Relaxed surfaces of Mn3In2Cl8 (R-3m)

Miller indices refer to the conventional cell with roughly a = 7.3 Å, c = 22.6 Å. A slab's termination, or an adsorbate's site, needn't be the most stable one. Unless it was free, the lattice is the bulk crystal's, which may come from another functional.

A (02-21) slab (64 Cl, 16 In and 24 Mn atoms), relaxed in r2SCAN+rVV10 with the first 36 atoms held:
104
Lattice="14.7527 0 0 -3.6825 14.9848 0 0 0 26.4069" pbc="T T F"
In 3.688 12.601 11.085
In 11.064 12.601 11.085
Mn 1.832 1.358 11.623
Mn 5.53 1.359 11.629
Mn 9.208 1.358 11.623
Mn 12.906 1.359 11.629
Mn 0 8.85 11.617
Mn 7.377 8.85 11.617
In 3.683 5.1 12.162
In 11.059 5.1 12.162
Cl -0.004 0.119 12.797
Cl 7.372 0.119 12.797
Cl 3.683 0.071 12.879
Cl 11.059 0.071 12.879
Cl -1.772 7.629 12.915
Cl 1.769 7.627 12.915
Cl 5.605 7.629 12.915
Cl 9.145 7.627 12.915
Cl 1.909 3.034 13.492
Cl 5.457 3.033 13.496
Cl 9.285 3.034 13.492
Cl 12.833 3.033 13.496
Cl -0.008 10.59 13.523
Cl 7.369 10.59 13.523
Cl 3.682 10.543 13.619
Cl 11.059 10.543 13.619
In -0.005 5.562 14.245
In 7.372 5.562 14.245
Mn 3.684 1.81 14.778
Mn 11.06 1.81 14.778
Mn -1.845 9.304 14.79
Mn 1.833 9.303 14.784
Mn 5.531 9.304 14.79
Mn 9.209 9.303 14.784
In 3.684 13.045 15.323
In 11.06 13.045 15.323
Cl 6.025 1.529 6.814
Cl 13.401 1.529 6.814
Cl 0.331 8.781 7.043
Cl 7.707 8.781 7.043
Cl 2.152 2.084 7.25
Cl 9.529 2.084 7.25
Cl 3.914 8.447 7.338
Cl 11.291 8.447 7.338
In 0.21 14.696 7.299
In 7.586 14.696 7.299
In 4.222 4.086 7.782
In 11.598 4.086 7.782
Mn 0.246 1.228 8.524
Mn 7.622 1.228 8.524
Mn -1.499 8.698 8.553
Mn 5.877 8.698 8.553
Mn 1.927 7.969 8.656
Mn 9.303 7.969 8.656
Cl 2.565 5.801 9.361
Cl 9.941 5.801 9.361
Cl -1.902 14.666 9.716
Cl 2.01 14.742 9.698
Cl 5.474 14.666 9.716
Cl 9.387 14.742 9.698
Cl -0.525 6.992 9.901
Cl 6.851 6.992 9.901
Cl 1.898 9.713 10.271
Cl 9.274 9.713 10.271
Cl -1.564 10.325 10.27
Cl 5.812 10.325 10.27
Cl 3.726 2.592 10.412
Cl 11.102 2.592 10.412
Cl 0.029 2.754 10.412
Cl 7.405 2.754 10.412
Cl 5.421 0.544 16.041
Cl 12.797 0.544 16.041
Cl 1.916 0.558 16.038
Cl 9.292 0.558 16.038
Cl 3.683 7.897 15.97
Cl 11.06 7.897 15.97
Cl -0.002 8.07 16.051
Cl 7.374 8.07 16.051
Cl 3.662 3.629 16.521
Cl 11.038 3.629 16.521
Cl -1.954 10.924 16.717
Cl 1.948 10.921 16.717
Cl 5.422 10.924 16.717
Cl 9.325 10.921 16.717
Cl -0.029 3.8 17.023
Cl 7.347 3.8 17.023
Mn 1.775 2.194 17.789
Mn 5.533 2.192 17.776
Mn 9.152 2.194 17.789
Mn 12.91 2.192 17.776
Mn 3.686 9.439 17.849
Mn 11.063 9.439 17.849
In 0.003 6.669 18.735
In 7.38 6.669 18.735
Cl -0.035 1.269 19.137
Cl 7.341 1.269 19.137
In -0.001 11.023 19.072
In 7.376 11.023 19.072
Cl 3.658 1.842 19.279
Cl 11.034 1.842 19.279
Cl -1.912 8.794 19.354
Cl 1.913 8.8 19.36
Cl 5.464 8.794 19.354
Cl 9.289 8.8 19.36

A (10-14) slab (32 Cl, 8 In and 12 Mn atoms), relaxed in r2SCAN+rVV10 with the first 30 atoms held:
52
Lattice="7.3728 0 0 0 11.2921 0 0 0 32.6478" pbc="T T F"
Cl 7.369 0.855 11.734
Mn 1.839 10.392 12.131
Mn 5.526 10.384 12.124
Cl 3.683 8.629 12.521
Cl 7.372 8.732 12.534
In 0 5.493 12.889
Cl 1.776 3.254 13.902
Cl 5.603 3.256 13.905
Mn 0.006 1.505 14.226
Cl 1.776 11.048 14.55
Cl 5.603 11.046 14.547
In 0 8.809 15.563
Cl 7.372 5.57 15.918
Cl 3.683 5.673 15.93
Mn 1.839 3.91 16.32
Mn 5.526 3.918 16.328
Cl 7.369 2.155 16.718
Cl 3.686 2.258 16.73
In 3.686 10.31 17.085
Cl 1.916 8.074 18.101
Cl 5.462 8.071 18.098
Mn 3.692 6.323 18.422
Cl 1.916 4.571 18.743
Cl 5.462 4.574 18.746
In 3.686 2.335 19.759
Cl 3.686 10.388 20.114
Cl 7.369 10.49 20.126
Mn 1.839 8.736 20.524
Mn 5.526 8.727 20.516
Cl 3.683 6.973 20.914
In 0.009 7.619 8.638
Cl 1.934 9.554 9.713
Cl 5.448 9.559 9.708
Mn 3.694 7.86 10.237
Cl 1.967 6.115 10.292
Cl 5.421 6.121 10.305
In 3.693 3.717 11.384
Cl 3.685 0.681 11.674
Cl 7.371 7.146 20.972
In 0.007 4.264 21.233
Cl 1.754 1.618 22.146
Cl 5.627 1.628 22.145
Mn 0.012 11.146 22.6
Cl 5.584 9.444 22.948
Cl 1.794 9.437 22.957
Cl 3.679 4.007 24.213
Mn 1.883 2.361 24.424
Mn 5.475 2.366 24.427
Cl 7.37 3.913 24.642
Cl 7.362 0.623 25.017
In 3.7 9.252 25.028
Cl 3.679 0.911 25.397

A (0001) slab (32 Cl, 8 In and 12 Mn atoms), relaxed in r2SCAN+rVV10:
52
Lattice="7.3728 0 0 0 12.7783 0 0 0 29.3352" pbc="T T F"
In 0.01 0.01 7.8
In 3.696 6.399 7.8
Cl 1.922 1.123 9.53
Cl 5.455 1.12 9.524
Cl 3.685 4.18 9.526
Cl 7.368 4.272 9.482
Cl 1.768 7.509 9.524
Cl 5.608 7.512 9.53
Cl 7.371 10.569 9.526
Cl 3.682 10.661 9.482
Mn 3.693 0.004 10.918
Mn 1.832 3.215 10.918
Mn 5.531 3.202 10.92
Mn 0.006 6.393 10.918
Mn 1.845 9.591 10.92
Mn 5.518 9.604 10.918
Cl 7.372 2.227 12.329
Cl 1.774 5.293 12.326
Cl 5.605 5.289 12.325
Cl 3.685 8.616 12.329
Cl 1.919 11.678 12.325
Cl 5.46 11.683 12.326
Cl 3.683 2.138 12.353
Cl 7.369 8.527 12.353
In 0.001 4.274 14.507
In 3.687 10.663 14.507
In 0.001 0.013 14.829
In 3.687 6.402 14.829
Cl 3.683 2.149 16.982
Cl 7.372 2.061 17.006
Cl 1.919 5.387 17.01
Cl 5.46 5.383 17.009
Cl 3.685 8.45 17.006
Cl 7.369 8.538 16.982
Cl 1.774 11.772 17.009
Cl 5.605 11.776 17.01
Mn 1.832 1.072 18.417
Mn 5.531 1.085 18.415
Mn 3.693 4.283 18.417
Mn 1.845 7.474 18.415
Mn 5.518 7.461 18.417
Mn 0.006 10.672 18.417
Cl 3.685 0.108 19.809
Cl 1.922 3.164 19.805
Cl 5.455 3.167 19.811
Cl 7.371 6.497 19.809
Cl 1.768 9.556 19.811
Cl 5.608 9.553 19.805
Cl 7.368 0.015 19.853
Cl 3.682 6.404 19.853
In 0.01 4.278 21.535
In 3.696 10.667 21.535

A (11-23) slab (64 Cl, 16 In and 24 Mn atoms), relaxed in r2SCAN+rVV10 with the first 40 atoms held:
104
Lattice="12.7783 0 0 -4.2515 16.5647 0 0 0 27.5681" pbc="T T F"
In 8.518 0.033 11.466
Mn 3.2 4.1 11.498
Mn 9.578 4.1 11.498
In 6.392 8.315 11.466
Mn 1.075 12.383 11.498
Mn 7.452 12.382 11.498
Cl 7.495 2.825 12.061
Cl 5.369 11.107 12.061
Cl 1.11 2.888 12.187
Cl -1.016 11.17 12.187
Cl 2.127 6.221 12.503
Cl 8.602 6.17 12.531
Cl 0.001 14.504 12.503
Cl 6.476 14.453 12.531
Mn 0 4.925 13.158
Mn -2.126 13.207 13.158
Cl 10.651 3.62 13.796
Cl 4.177 3.674 13.772
Cl 8.526 11.903 13.796
Cl 2.051 11.956 13.772
Cl -1.106 6.96 14.123
Cl -3.232 15.242 14.123
Cl 5.279 7.022 14.249
Cl 3.154 15.305 14.249
In 6.386 1.529 14.839
In 2.129 1.674 14.767
Mn 3.189 5.741 14.8
Mn 9.589 5.741 14.799
In 4.26 9.811 14.839
In 0.003 9.956 14.767
Mn 1.063 14.023 14.8
Mn 7.464 14.023 14.799
Cl 1.106 4.466 15.363
Cl -1.02 12.748 15.363
Cl 7.499 4.528 15.488
Cl 5.373 12.811 15.488
Cl 2.213 7.811 15.832
Cl 8.516 7.862 15.804
Cl 0.087 16.094 15.832
Cl 6.39 16.145 15.804
Cl 11.008 3.039 6.767
Cl 8.882 11.322 6.767
Cl 5.068 2.839 7.718
Cl 2.943 11.122 7.718
In 4.232 5.829 7.819
In 2.106 14.112 7.819
In -0.221 6.004 8.005
In -2.347 14.287 8.005
Mn 9.601 2.55 8.413
Mn 7.475 10.832 8.413
Cl 2.097 7.637 8.526
Cl -0.029 15.919 8.526
Cl 1.09 0.65 8.65
Cl -1.036 8.932 8.65
Cl 7.72 1.105 8.799
Mn 3.237 1.616 8.792
Cl 5.594 9.388 8.799
Mn 1.112 9.899 8.792
Cl 2.242 4.062 9.161
Cl 8.399 4.535 9.221
Cl 0.116 12.344 9.161
Cl 6.273 12.817 9.221
Mn 6.332 3.057 9.851
Mn 4.206 11.339 9.851
Cl 10.654 2.053 10.537
Cl 8.529 10.335 10.537
Cl 5.217 5.226 10.559
Cl 3.091 13.509 10.559
Cl -1.095 5.372 10.888
Cl -3.22 13.655 10.888
Cl 4.354 1.82 10.972
Cl 2.229 10.103 10.972
In -2.006 8.266 11.42
In -4.132 16.548 11.42
Mn 6.432 6.599 16.486
Mn 4.306 14.881 16.486
Cl 4.309 5.316 17.092
Cl 2.183 13.599 17.092
Cl 10.494 5.281 17.158
Cl 8.368 13.563 17.158
Cl 0.958 0.433 17.302
Cl -1.167 8.716 17.302
Cl 7.371 0.343 17.518
Cl 5.245 8.625 17.518
Mn 3.193 7.456 18.011
Mn 1.068 15.738 18.011
In -0.036 3.358 18.204
Mn 9.485 7.614 18.203
In -2.162 11.64 18.204
Mn 7.359 15.896 18.203
In 8.345 3.503 18.26
In 6.219 11.785 18.26
Cl 7.474 6.305 18.744
Cl 5.349 14.587 18.744
Cl 10.699 1.52 18.798
Cl 8.573 9.802 18.798
Cl 4.105 1.053 19.127
Cl 1.582 6.013 19.138
Cl 1.979 9.336 19.127
Cl -0.544 14.296 19.138
Mn 0.093 7.886 19.17
Mn -2.032 16.168 19.17
Cl 10.898 7.245 20.256
Cl 8.772 15.527 20.256

A (21-31) slab (80 Cl, 20 In and 30 Mn atoms), relaxed in r2SCAN+rVV10 with the first 52 atoms held:
130
Lattice="8.5548 0 0 -1.9953 34.043 0 0 0 25.8582" pbc="T T F"
Cl 0.656 0.431 10.87
Cl 4.506 8.924 10.932
Cl -0.341 17.452 10.87
Cl 3.508 25.946 10.932
Mn 6.966 1.502 11.173
Mn 2.186 10.016 11.184
Mn 5.968 18.524 11.173
Mn 1.189 27.037 11.184
Cl -0.133 11.111 11.417
Cl -1.13 28.133 11.417
Cl 4.716 2.578 11.49
Cl 3.719 19.599 11.49
In 4.271 13.584 11.969
In 3.273 30.605 11.969
Cl 1.314 14.23 12.112
Cl 0.316 31.252 12.112
Cl 6.025 5.811 12.208
Cl 5.027 22.833 12.208
Mn 3.776 6.92 12.374
Mn 2.778 23.941 12.374
Cl 1.53 8.019 12.553
Cl 5.246 16.619 12.642
Cl 0.532 25.04 12.553
Cl 4.248 33.641 12.642
In 3.287 0.244 12.785
In 2.289 17.266 12.785
Cl 7.69 2.718 13.331
Cl 2.843 11.246 13.269
Cl 6.692 19.74 13.331
Cl 1.845 28.268 13.269
Mn 5.371 3.81 13.583
Mn 0.597 12.318 13.572
Mn 4.373 20.831 13.583
Mn -0.4 29.339 13.572
Cl 3.052 4.905 13.816
Cl 2.054 21.927 13.816
Cl 6.903 13.393 13.89
Cl 5.905 30.414 13.89
In 7.455 7.378 14.368
In 6.457 24.399 14.368
Cl 4.498 8.024 14.511
Cl 3.5 25.046 14.511
Cl -0.343 16.626 14.607
Cl -1.341 33.648 14.607
Mn 6.96 0.714 14.774
Mn 5.962 17.735 14.774
Cl 4.714 1.813 14.953
Cl -0.125 10.413 15.041
Cl 3.717 18.834 14.953
Cl -1.122 27.435 15.041
In 5.473 11.06 15.185
In 4.475 28.081 15.185
In 7.456 8.936 6.858
In 6.459 25.957 6.858
Cl 0.019 0.619 7.082
Cl 4.946 3.026 7.059
Cl -0.978 17.64 7.082
Cl 3.949 20.048 7.059
Cl 4.693 9.677 7.27
Cl 3.696 26.699 7.27
In 5.277 12.549 7.687
In 4.279 29.571 7.687
Mn 6.766 1.915 7.914
Mn 5.769 18.937 7.914
Cl -0.632 11.604 8.026
Cl -1.63 28.626 8.026
Cl 6.202 6.858 8.422
Cl 5.204 23.88 8.422
Cl 1.15 14.945 8.488
Cl 0.152 31.967 8.488
Mn 4.042 7.882 8.81
Mn 3.044 24.903 8.81
Cl 1.658 8.686 8.997
Mn -0.869 16.125 8.986
Cl 0.66 25.708 8.997
Mn -1.867 33.147 8.986
In 2.925 2.905 9.055
In 1.927 19.927 9.055
Cl 5.983 0.105 9.277
Cl 4.985 17.126 9.277
Cl 7.682 3.312 9.614
Cl 6.685 20.334 9.614
Cl 2.803 11.967 9.742
Cl 1.805 28.988 9.742
Mn 0.477 13.017 9.831
Mn -0.521 30.039 9.831
Cl 6.726 14.133 9.985
Cl 5.728 31.155 9.985
Cl 3.214 5.8 10.072
Cl 2.216 22.822 10.072
In 0.052 6.37 10.294
In -0.946 23.392 10.294
Cl 6.025 5.015 15.72
Cl 1.299 13.595 15.747
Cl 5.028 22.037 15.72
Cl 0.301 30.617 15.747
Mn 3.75 5.978 16.045
Mn 7.576 14.666 16
Mn 2.753 22.999 16.045
Mn 6.578 31.688 16
Cl 5.15 15.713 16.092
Cl 4.152 32.735 16.092
Cl 1.398 7.035 16.175
Cl 0.4 24.057 16.175
Cl 7.787 1.951 16.833
Cl 6.789 18.972 16.833
Cl 2.985 10.958 17.113
Mn 0.555 11.543 17.071
Cl 1.987 27.98 17.113
Mn -0.443 28.564 17.071
In 2.842 0.975 17.239
In 1.845 17.997 17.239
Cl 2.761 4.017 17.272
Cl 1.763 21.039 17.272
Cl 6.98 12.629 17.411
Cl 5.982 29.651 17.411
Mn 2.312 8.74 17.637
Mn 1.314 25.762 17.637
In 0.142 4.765 17.829
In -0.855 21.787 17.829
Mn 6.948 0.018 17.982
Mn 5.951 17.039 17.982
Cl 4.193 7.396 18.062
Cl 3.195 24.418 18.062
Cl -0.614 15.826 18.238
Cl -1.612 32.847 18.238
Cl 0.32 9.605 18.599
Cl -0.677 26.627 18.599
Cl 5.082 0.629 19.139
Cl 4.085 17.651 19.139

A (11-20) slab (32 Cl, 8 In and 12 Mn atoms), relaxed in r2SCAN+rVV10 with the first 26 atoms held:
52
Lattice="8.5548 0 0 2.1865 11.0784 0 0 0 27.3159" pbc="T T F"
Cl 0.656 1.653 10.856
Mn 6.966 2.765 10.92
Mn 3.776 8.314 10.92
Cl 10.085 9.425 10.856
Cl 4.716 3.883 10.997
Cl 6.025 7.195 10.997
Cl 6.243 1.224 12.766
In 3.287 1.886 12.767
Cl 7.69 4.419 12.764
Mn 5.371 5.539 12.773
Cl 3.052 6.659 12.764
In 7.455 9.193 12.767
Cl 4.498 9.855 12.766
Cl 4.714 3.886 14.543
Cl 6.027 7.192 14.543
Mn 6.96 2.774 14.606
Mn 3.781 8.304 14.606
Cl 0.654 1.656 14.684
Cl 10.087 9.422 14.684
Mn 0 0 16.46
Cl 6.236 1.12 16.45
In 2.084 3.653 16.453
Cl 7.682 4.316 16.453
Cl 3.059 6.763 16.453
In 8.657 7.425 16.453
Cl 4.506 9.958 16.45
Cl 4.952 3.483 6.64
Cl 5.79 7.595 6.64
Cl 0.361 1.66 7.192
Cl 10.38 9.418 7.192
Mn 6.882 2.765 7.626
Mn 3.859 8.314 7.626
In 2.786 3.535 8.576
In 7.955 7.543 8.576
Mn 0 0 9.127
Cl 7.691 4.422 9.143
Cl 3.051 6.656 9.143
Cl 6.138 1.043 9.208
Cl 4.603 10.036 9.208
Cl 4.537 3.599 18.227
Cl 6.204 7.48 18.227
Cl 0.637 1.637 18.312
Cl 10.105 9.442 18.312
Mn 6.909 2.624 18.372
Mn 3.832 8.454 18.372
Mn 5.371 5.539 19.323
Cl 5.862 0.985 20.006
Cl 4.879 10.093 20.006
Cl 7.276 4.402 20.1
Cl 3.465 6.677 20.1
In 3.102 1.788 20.405
In 7.639 9.29 20.405

A (11-23) slab (64 Cl, 16 In and 24 Mn atoms), relaxed in r2SCAN+rVV10 with the first 42 atoms held:
104
Lattice="12.7783 0 0 -4.2515 16.5647 0 0 0 27.5727" pbc="T T F"
Cl 4.177 3.674 11.74
Cl 2.051 11.956 11.74
Cl 10.651 3.62 11.764
Cl 8.526 11.903 11.764
Cl -1.106 6.96 12.091
Cl -3.232 15.242 12.091
Cl 5.279 7.022 12.217
Cl 3.154 15.305 12.217
In 2.129 1.674 12.735
In 0.003 9.956 12.735
In 6.386 1.529 12.807
Mn 3.189 5.741 12.768
Mn 9.589 5.741 12.767
In 4.26 9.811 12.807
Mn 1.063 14.023 12.768
Mn 7.464 14.023 12.767
Cl 1.106 4.466 13.331
Cl -1.02 12.748 13.331
Cl 7.499 4.528 13.456
Cl 5.373 12.811 13.456
Cl 2.213 7.811 13.8
Cl 8.516 7.862 13.772
Cl 0.087 16.094 13.8
Cl 6.39 16.145 13.772
Mn 6.389 6.566 14.427
Mn 4.263 14.848 14.427
Cl 10.566 5.314 15.041
Cl 8.44 13.597 15.041
Cl 4.262 5.261 15.065
Cl 2.136 13.544 15.065
Cl 7.409 0.319 15.392
Cl 5.283 8.601 15.392
Cl 1.016 0.381 15.518
Cl -1.11 8.663 15.518
In 8.518 3.315 16.036
In 6.392 11.597 16.036
In -0.003 3.17 16.108
Mn 3.2 7.382 16.069
Mn 9.578 7.382 16.069
In -2.129 11.452 16.108
Mn 1.075 15.664 16.069
Mn 7.452 15.664 16.069
Cl 8.239 4.257 7.311
Cl 6.113 12.54 7.311
Cl 4.429 2.164 8.422
Mn 6.28 3.653 8.438
Cl 4.79 5.513 8.427
Cl 2.303 10.447 8.422
Mn 4.155 11.935 8.438
Cl 2.665 13.795 8.427
Cl 10.568 1.71 8.756
Cl -1.106 5.197 8.839
Cl 8.442 9.992 8.756
Cl -3.231 13.479 8.839
In -1.969 7.988 9.324
In -4.094 16.271 9.324
Mn 9.645 3.891 9.356
In 6.411 8.163 9.385
Mn 7.519 12.173 9.356
In 4.286 16.445 9.385
Mn 3.231 4.026 9.548
Mn 1.105 12.309 9.548
Cl 1.161 2.878 10.036
Cl -0.965 11.161 10.036
Cl 7.542 2.796 10.289
Cl 5.416 11.078 10.289
Cl 8.662 6.209 10.42
Cl 6.536 14.492 10.42
Cl 2.078 6.166 10.481
Cl -0.048 14.448 10.481
Mn -0.04 4.889 11.096
Mn -2.166 13.171 11.096
Cl 4.15 1.38 16.597
Cl 2.025 9.663 16.597
Cl 7.49 6.084 16.677
Cl 5.364 14.367 16.677
Cl 1.175 6.257 16.998
Cl -0.95 14.54 16.998
Cl 10.652 1.121 17.068
Cl 8.527 9.403 17.068
Mn 2.187 0.153 17.74
Mn 0.061 8.435 17.74
Cl 10.792 6.931 18.342
Cl 8.667 15.213 18.342
Cl 4.142 7.406 18.405
Cl 2.017 15.688 18.405
Mn 5.28 1.539 18.766
Cl 0.841 2.115 18.753
Mn 3.155 9.821 18.766
Cl -1.285 10.398 18.753
Cl 7.426 2.537 18.859
Cl 5.3 10.819 18.859
Cl 4.309 3.801 19.123
Cl 2.184 12.084 19.123
Mn 11.756 0.643 19.17
Mn 9.631 8.925 19.17
In 6.668 5.311 19.598
In 4.542 13.594 19.598
In 2.148 5.643 19.741
In 0.022 13.925 19.741
Cl 3.446 0.333 19.868
Cl 1.32 8.615 19.868
Cl 10.425 0.232 20.889
Cl 8.299 8.514 20.889

A (12-32) slab (48 Cl, 12 In and 18 Mn atoms), relaxed in r2SCAN+rVV10 with the first 40 atoms held:
78
Lattice="11.2935 0 0 -3.157 13.1112 0 0 0 29.9436" pbc="T T F"
Mn 5.731 12.532 11.463
Cl 4.735 1.138 11.889
Cl 8.799 7.603 11.938
Cl 8.23 1.764 12.074
Cl 0.911 8.378 12.161
In 4.157 8.715 12.263
Mn 4.077 3.444 12.632
Mn 8.149 9.994 12.641
In 0.839 11.282 13.014
Cl 4.079 11.623 13.118
Cl -0.08 5.123 13.211
Cl 7.494 12.391 13.336
Cl 3.418 5.747 13.388
Mn -0.744 7.47 13.823
Cl 6.397 9.187 14.248
Cl 2.324 2.541 14.298
Cl -1.402 9.813 14.433
Cl 5.73 3.316 14.521
In 8.975 3.653 14.623
Mn 1.674 4.932 15
Mn 5.738 11.493 14.992
In 5.658 6.22 15.374
Cl 8.897 6.561 15.477
Cl 4.739 0.061 15.57
Cl 8.237 0.685 15.748
Cl 1.019 7.329 15.695
Mn 4.075 2.408 16.182
Cl -0.078 4.125 16.608
Cl 3.986 10.59 16.657
Cl 3.417 4.751 16.793
Cl 7.391 11.365 16.88
In -0.657 11.702 16.982
Mn -0.737 6.431 17.351
Mn 3.336 12.981 17.36
In 10.476 1.158 17.733
Cl 2.422 1.499 17.837
Cl 6.4 8.11 17.93
Cl 5.838 2.267 18.055
Cl -1.395 8.734 18.107
Mn 5.737 10.457 18.542
Cl 6.202 11.994 6.608
In -1.523 6.482 7.02
In 6.268 9.048 7.967
Mn 8.962 0.39 8.226
Cl 7.21 6.085 8.235
Cl -1.958 8.985 8.222
Cl 8.353 2.657 8.493
Cl 4.973 2.865 8.546
Mn 5.274 5.179 9.25
Cl -0.076 6.36 9.419
Cl 4.002 7.077 9.473
Cl 3.914 12.702 9.626
In 2.828 1.041 9.659
Cl 10.659 0.292 9.922
Mn 6.622 2.057 10.283
Mn -0.865 8.467 10.33
In -0.614 3.65 10.617
Cl 2.396 3.539 10.818
Cl 6.409 10.16 10.8
Cl -1.356 10.816 11.054
Cl 6.128 4.404 11.368
Cl 8.78 5.568 18.936
Cl 1.595 12.253 19.128
Cl 5.066 12.786 19.145
Cl 0.99 6.46 19.244
In 4.253 6.627 19.426
Mn 8.218 8.035 19.647
Mn 3.987 1.398 19.662
Cl 3.704 9.348 19.864
Cl -0.444 3.068 20.21
In 0.935 9.408 20.411
Cl 7.324 10.119 20.418
Cl 3.859 3.618 20.621
Mn -0.659 5.459 20.766
Cl 2.324 0.744 21.387
Mn 1.658 3.02 21.367
Cl 9.463 7.36 21.654
Cl 0.942 4.932 22.584

A (12-32) slab (80 Cl, 20 In and 30 Mn atoms), relaxed in r2SCAN+rVV10 with the first 40 atoms held:
130
Lattice="11.2935 0 0 -3.157 13.1112 0 0 0 39.3816" pbc="T T F"
Mn 4.075 2.408 16.182
Cl -0.078 4.125 16.608
Cl 3.986 10.59 16.657
Cl 3.417 4.751 16.793
Cl 7.391 11.365 16.88
In -0.657 11.702 16.982
Mn -0.737 6.431 17.351
Mn 3.336 12.981 17.36
In 10.476 1.158 17.733
Cl 2.422 1.499 17.837
Cl 6.4 8.11 17.93
Cl 5.838 2.267 18.055
Cl -1.395 8.734 18.107
Mn 5.737 10.457 18.542
Cl 8.805 5.528 19.017
Cl 1.584 12.174 18.967
Cl 0.917 6.303 19.24
Cl 5.078 12.8 19.152
In 4.162 6.64 19.342
Mn 4.082 1.369 19.711
Mn 8.155 7.919 19.719
In 0.844 9.207 20.093
Cl 4.084 9.548 20.196
Cl -0.074 3.048 20.289
Cl 7.499 10.316 20.414
Cl 3.424 3.672 20.467
Mn -0.738 5.395 20.901
Cl 6.402 7.112 21.327
Cl 2.33 0.466 21.376
Cl -1.396 7.738 21.512
Cl 5.735 1.241 21.599
In 8.981 1.578 21.701
Mn 1.68 2.857 22.079
Mn 5.744 9.418 22.07
In 5.663 4.145 22.452
Cl 8.903 4.486 22.556
Cl 1.587 11.097 22.649
Cl 1.025 5.254 22.774
Cl 5.085 11.721 22.826
Mn 4.08 0.333 23.261
Cl 6.723 12.234 6.731
In 9.565 6.629 6.938
In 6.385 9.498 7.939
Cl -2.02 9.202 8.154
Mn 9.264 0.58 8.355
Cl 5.135 2.961 8.45
Cl 7.193 6.342 8.434
Cl 8.521 2.822 8.468
Mn 5.291 5.23 9.254
Cl -0.178 6.526 9.252
Cl 3.72 6.907 9.418
In 2.913 1.15 9.465
Cl 4.175 12.847 9.601
Cl 10.882 0.502 10.106
Mn 6.781 2.184 10.228
Mn -1.008 8.544 10.291
In -0.51 3.837 10.597
Cl 2.475 3.582 10.761
Cl 6.52 10.332 10.788
Cl -1.318 10.884 11.059
Cl 6.153 4.482 11.385
Cl 4.858 1.251 11.633
Mn 5.9 12.659 11.615
In 4.003 8.393 11.86
Cl 8.738 7.636 11.965
Cl 0.874 8.377 12.018
Cl 8.402 1.911 12.064
Mn 4.091 3.457 12.622
Mn 8.2 10.062 12.669
In 0.959 11.33 12.95
Cl 4.171 11.697 13.074
Cl -0.077 5.154 13.231
Cl 3.42 5.775 13.376
Cl 7.593 12.415 13.466
Mn -0.701 7.51 13.827
Cl 6.416 9.199 14.184
Cl 2.347 2.551 14.277
Cl -1.304 9.845 14.414
Cl 5.714 3.281 14.538
In 8.852 3.591 14.637
Mn 1.688 4.922 15.032
Mn 5.727 11.453 14.983
In 5.746 6.344 15.352
Cl 8.918 6.611 15.464
Cl 4.735 0.048 15.563
Cl 1.039 7.337 15.687
Cl 8.241 0.685 15.753
Cl -0.075 2.023 23.654
Cl 3.987 8.549 23.725
Cl 3.426 2.693 23.887
Cl 7.389 9.203 23.974
In -0.577 9.608 24.161
Mn -0.803 4.303 24.449
Mn 3.37 10.922 24.449
In 7.416 12.162 24.733
Cl -0.68 12.59 24.925
Cl 5.896 0.225 25.101
Cl 6.249 5.952 25.053
Cl -1.465 6.571 25.303
Mn 5.729 8.366 25.617
Cl 8.646 3.343 25.973
Cl 1.649 10.137 26.073
In 3.766 4.569 26.332
Cl 5.169 10.794 26.258
Cl 0.702 3.955 26.39
Mn 1.036 12.456 26.743
Mn 8.001 5.652 26.811
Cl 3.869 7.646 27.125
Cl 11.055 0.664 27.395
In 0.581 6.741 27.463
Cl 3.636 1.7 27.605
Cl 7.329 8.017 27.571
Mn 10.237 3.006 28.049
Cl -0.82 11.589 28.24
Cl 6.112 4.914 28.478
Cl 9.614 5.361 28.677
Cl 2.637 12.361 28.733
Mn 1.751 0.852 28.924
Mn 5.308 7.158 28.973
In 5.801 12.251 29.012
Cl 8.321 1.952 29.212
Cl 0.91 9.007 29.648
Cl 0.71 2.823 29.781
In 5.585 2.218 29.994
Cl 5.336 9.24 30.205
Mn 0.922 11.39 30.191
Cl 3.467 6.459 30.514
Mn 3.039 8.787 30.739
Cl 2.901 0.187 31.025
Cl 2.476 10.733 32.002
